Relaxed surfaces of Pd5Pt4 (I4/mmm)

Miller indices refer to the conventional cell with roughly a = 10.1 Å, c = 2.8 Å. A slab's termination, or an adsorbate's site, needn't be the most stable one. Unless it was free, the lattice is the bulk crystal's, which may come from another functional.

A (411) slab (30 Pd and 24 Pt atoms), relaxed in r2SCAN with the first 24 atoms held:
54
Lattice="8.1741 0 0 -3.4775 9.2219 0 0 0 24.595" pbc="T T F"
Pd -0.696 2.555 10.181
Pt 2.019 2.551 10.176
Pt 4.764 2.559 10.185
Pd 0 0 10.779
Pd 5.459 0.004 10.784
Pd -0.763 9.218 10.775
Pt -0.067 6.663 11.373
Pt 2.677 6.67 11.382
Pd 5.392 6.667 11.378
Pt 0.628 4.082 11.994
Pt 3.373 4.089 12.003
Pd 6.088 4.086 11.998
Pd 1.324 1.527 12.592
Pd 4.068 1.534 12.601
Pd 6.783 1.53 12.597
Pt -1.458 8.193 13.191
Pt 1.286 8.201 13.2
Pd 4.001 8.197 13.195
Pt -0.763 5.612 13.811
Pt 1.982 5.62 13.82
Pd 4.697 5.616 13.816
Pd -0.067 3.057 14.41
Pd 2.677 3.065 14.419
Pd 5.392 3.061 14.414
Pd -0.487 5.146 7.182
Pd 2.244 5.139 7.211
Pd 4.966 5.142 7.221
Pd 0.738 2.861 7.763
Pt 3.467 2.865 7.795
Pt 6.191 2.871 7.811
Pd 7.523 0.567 8.222
Pt 2.086 0.584 8.278
Pt 4.804 0.598 8.274
Pd -2.707 7.488 8.701
Pd 0.017 7.48 8.713
Pd 2.737 7.467 8.744
Pd -1.481 5.125 9.573
Pt 1.226 5.138 9.577
Pt 3.973 5.144 9.6
Pt 0.617 0.471 14.901
Pt 3.377 0.495 14.931
Pd 6.053 0.505 14.937
Pt -2.161 7.089 15.729
Pt 0.56 7.114 15.698
Pd 3.292 7.125 15.813
Pd 4.722 4.736 16.417
Pd -0.75 4.771 16.403
Pd 1.968 4.773 16.386
Pt 0.776 2.406 16.871
Pd 3.512 2.381 16.912
Pt 6.222 2.396 16.878
Pt 2.122 0.037 17.17
Pt 7.605 0.113 17.197
Pd 1.403 9.181 17.263

A (211) slab (25 Pd and 20 Pt atoms), relaxed in r2SCAN with the first 15 atoms held:
45
Lattice="7.1872 0 0 -0.791 8.1357 0 0 0 25.229" pbc="T T F"
Pt 4.099 5.883 11.049
Pd 4.627 0.45 11.054
Pt 4.363 3.152 11.06
Pd 2.033 0.896 11.832
Pt 1.769 3.599 11.837
Pt 1.506 6.33 11.826
Pd 6.66 1.346 12.614
Pd 6.396 4.048 12.62
Pd 6.132 6.78 12.609
Pd 4.1 1.796 13.397
Pt 3.836 4.498 13.403
Pt 3.572 7.23 13.392
Pd 1.506 2.243 14.175
Pt 1.242 4.945 14.18
Pt 0.978 7.676 14.169
Pd 2.384 6.239 7.313
Pt 2.962 0.869 7.421
Pt 2.706 3.539 7.436
Pd 0.327 1.387 7.886
Pd 0.04 4.1 7.884
Pd -0.264 6.799 7.878
Pt 4.973 2.357 8.422
Pd 4.411 7.774 8.395
Pt 4.689 5.078 8.462
Pt 2.297 2.201 9.632
Pt 2.027 4.964 9.59
Pd 1.764 7.625 9.582
Pd 7.147 0.01 10.242
Pd 6.878 2.711 10.261
Pd 6.629 5.45 10.253
Pd 6.173 2.682 14.987
Pd 5.9 5.379 14.976
Pd 5.65 8.117 14.968
Pt 3.835 0.491 15.597
Pd 3.577 3.203 15.647
Pt 3.314 5.864 15.639
Pt 1.159 0.336 16.807
Pd 0.931 3.054 16.834
Pt 0.652 5.751 16.767
Pd 5.806 1.305 17.343
Pd 5.302 6.729 17.345
Pd 5.606 4.03 17.351
Pt 3.17 1.824 17.808
Pt 2.636 7.289 17.793
Pd 2.958 4.59 17.916

A (100) slab (15 Pd and 12 Pt atoms), relaxed in r2SCAN:
27
Lattice="2.7532 0 0 0 9.976 0 0 0 27.6134" pbc="T T F"
Pt 0 0 7.248
Pd 0 2.825 7.213
Pd 0 7.151 7.213
Pd 1.377 4.988 8.255
Pt 1.377 1.498 9.07
Pt 1.377 8.478 9.07
Pd 0 3.478 10.216
Pd 0 6.498 10.216
Pt 0 0 10.869
Pt 1.377 4.988 11.953
Pd 1.377 1.882 12.206
Pd 1.377 8.094 12.206
Pd 0 0 13.807
Pt 0 3.531 13.807
Pt 0 6.445 13.807
Pd 1.377 1.882 15.407
Pd 1.377 8.094 15.407
Pt 1.377 4.988 15.66
Pt 0 0 16.744
Pd 0 3.478 17.397
Pd 0 6.498 17.397
Pt 1.377 1.498 18.543
Pt 1.377 8.478 18.543
Pd 1.377 4.988 19.359
Pt 0 0 20.365
Pd 0 2.825 20.4
Pd 0 7.151 20.4
